Relaxed structures from a DFT study of gaseous RuCl2(CO); name: carbonyldichlororuthenium

They can include metastable forms and fragments. An ion may have rearranged or come apart. Learned potentials proposed many of the starting structures.

The neutral form of RuCl2(CO) (1 C, 2 Cl, 1 O and 1 Ru atoms, triplet), relaxed in ωB97X-D3(BJ):
5
pbc="F F F"
Ru 0.806 0.1 -0.207
Cl 0.471 1.121 -2.183
Cl 1.696 -0.851 1.628
C -0.94 -0.117 0.241
O -2.033 -0.253 0.521

The cation of RuCl2(CO) (1 C, 2 Cl, 1 O and 1 Ru atoms, charge +1, quartet), relaxed in ωB97X-D3(BJ):
5
pbc="F F F"
Ru 0.869 0.247 -0.144
Cl 0.493 1.249 -2.023
Cl 1.649 -0.634 1.669
C -0.976 -0.28 0.162
O -2.035 -0.583 0.337

The anion of RuCl2(CO) (1 C, 2 Cl, 1 O and 1 Ru atoms, charge -1, doublet), relaxed in ωB97X-D3(BJ):
5
pbc="F F F"
Ru 0.743 0.118 -0.169
Cl 0.538 1.208 -2.194
Cl 1.734 -0.842 1.682
C -0.947 -0.152 0.214
O -2.068 -0.332 0.469
